Relaxed point defects in Ti2GaN (P63/mmc)

Each is one defect in a periodic cell, named by the atoms that it adds and removes. Nearby atoms may have rearranged, and its site needn't be the most stable one. Unless it was free, the lattice is the bulk crystal's, which may come from another functional.

One N vacancy (Ga24N23Ti48), relaxed in r2SCANh:
95
Lattice="-8.9568 -5.1712 0 8.9568 -5.1712 0 0 0 13.2437" pbc="T T T"
N -1.5 -7.745 0
N 1.5 -7.745 0
N -5.957 -5.171 0
N -2.986 -5.171 0
N 0 -5.171 0
N 2.986 -5.171 0
N 5.957 -5.171 0
N -4.478 -2.586 0
N -1.5 -2.598 0
N 1.5 -2.598 0
N 4.478 -2.586 0
Ti -2.988 -6.895 1.146
Ti 0 -6.911 1.134
Ti 2.988 -6.895 1.146
Ti -7.426 -4.287 1.147
Ti -4.477 -4.307 1.146
Ti -1.492 -4.312 1.146
Ti 1.492 -4.312 1.146
Ti 4.477 -4.307 1.146
Ti 7.426 -4.287 1.147
Ti 0 -1.768 1.147
Ti -2.972 -1.716 1.134
Ti 2.972 -1.716 1.134
Ga 0 -8.632 3.31
Ga -4.488 -6.036 3.307
Ga -1.486 -6.04 3.307
Ga 1.486 -6.04 3.307
Ga 4.488 -6.036 3.307
Ga -5.981 -3.453 3.304
Ga 5.981 -3.453 3.304
Ga -2.983 -3.438 3.307
Ga 0 -3.436 3.304
Ga 2.983 -3.438 3.307
Ga -1.481 -0.855 3.31
Ga 1.481 -0.855 3.31
Ti -2.986 -6.896 5.468
Ti 0 -6.894 5.472
Ti 2.986 -6.896 5.468
Ti -7.465 -4.31 5.466
Ti -4.479 -4.309 5.468
Ti -1.492 -4.309 5.468
Ti 1.492 -4.309 5.468
Ti 4.479 -4.309 5.468
Ti 7.465 -4.31 5.466
Ti -2.986 -1.724 5.472
Ti 0 -1.723 5.466
Ti 2.986 -1.724 5.472
N -1.493 -7.756 6.622
N 1.493 -7.756 6.622
N -5.97 -5.171 6.622
N -2.986 -5.171 6.622
N 0 -5.171 6.622
N 2.986 -5.171 6.622
N 5.97 -5.171 6.622
N -4.478 -2.586 6.622
N -1.493 -2.587 6.622
N 1.493 -2.587 6.622
N 4.478 -2.586 6.622
N 0 0 6.622
Ti 0 -8.619 7.777
Ti -4.479 -6.034 7.776
Ti -1.492 -6.033 7.776
Ti 1.492 -6.033 7.776
Ti 4.479 -6.034 7.776
Ti -5.971 -3.447 7.772
Ti -2.986 -3.447 7.776
Ti 0 -3.448 7.772
Ti 2.986 -3.447 7.776
Ti 5.971 -3.447 7.772
Ti -1.492 -0.861 7.777
Ti 1.492 -0.861 7.777
Ga -2.983 -6.904 9.937
Ga 0 -6.907 9.94
Ga 2.983 -6.904 9.937
Ga -7.476 -4.316 9.934
Ga -4.488 -4.307 9.937
Ga -1.486 -4.302 9.937
Ga 1.486 -4.302 9.937
Ga 4.488 -4.307 9.937
Ga 7.476 -4.316 9.934
Ga -2.975 -1.718 9.94
Ga 0 -1.71 9.934
Ga 2.975 -1.718 9.94
Ti 0 -8.575 12.097
Ti -4.477 -6.035 12.098
Ti -1.492 -6.031 12.098
Ti 1.492 -6.031 12.098
Ti 4.477 -6.035 12.098
Ti -5.985 -3.456 12.11
Ti 5.985 -3.456 12.11
Ti -2.988 -3.448 12.098
Ti 0 -3.431 12.11
Ti 2.988 -3.448 12.098
Ti -1.531 -0.884 12.097
Ti 1.531 -0.884 12.097
